Relaxed crystal structures

Zn2Sn2Sb3N (C2), relaxed in r2SCAN:
{"group": "C2", "cell": {"a": 12.945, "b": 5.999, "c": 5.935, "beta": 116.65}, "sites": [["Zn", "4c", 0.1021, 0, 0.7895], ["Sn", "4c", 0.1129, 0.397, 0.4021], ["Sb", "2a", 0, 0.7121, 0], ["Sb", "4c", 0.2471, 0.6947, 0.787], ["N", "2b", 0, 0.1969, 0.5]]}

Cd2Ge2As3N (C2), relaxed in r2SCAN:
{"group": "C2", "cell": {"a": 11.669, "b": 5.836, "c": 5.659, "beta": 116.28}, "sites": [["Cd", "4c", 0.1096, 0, 0.8257], ["Ge", "4c", 0.1113, 0.4291, 0.3963], ["As", "2a", 0, 0.664, 0], ["As", "4c", 0.249, 0.7028, 0.7244], ["N", "2b", 0, 0.2651, 0.5]]}

Cd2Sn2Sb3N (C2), relaxed in r2SCAN:
{"group": "C2", "cell": {"a": 13.161, "b": 6.305, "c": 6.147, "beta": 115.55}, "sites": [["Cd", "4c", 0.1037, 0, 0.7996], ["Sn", "4c", 0.111, 0.4055, 0.4006], ["Sb", "2a", 0, 0.6855, 0], ["Sb", "4c", 0.2476, 0.6908, 0.7614], ["N", "2b", 0, 0.2273, 0.5]]}

Cd2Ge2Sb3N (C2), relaxed in r2SCAN:
{"group": "C2", "cell": {"a": 12.301, "b": 6.217, "c": 5.972, "beta": 115.6}, "sites": [["Cd", "4c", 0.1054, 0, 0.8082], ["Ge", "4c", 0.1067, 0.3985, 0.4048], ["Sb", "2a", 0, 0.6484, 0], ["Sb", "4c", 0.2465, 0.6853, 0.7331], ["N", "2b", 0, 0.2413, 0.5]]}

Cd2Ge2Sb3N (C2), relaxed in PBEsol:
{"group": "C2", "cell": {"a": 12.219, "b": 6.183, "c": 5.905, "beta": 115.16}, "sites": [["Cd", "4c", 0.1031, 0, 0.8063], ["Ge", "4c", 0.1083, 0.3969, 0.405], ["Sb", "2a", 0, 0.6504, 0], ["Sb", "4c", 0.2453, 0.6837, 0.7384], ["N", "2b", 0, 0.2378, 0.5]]}
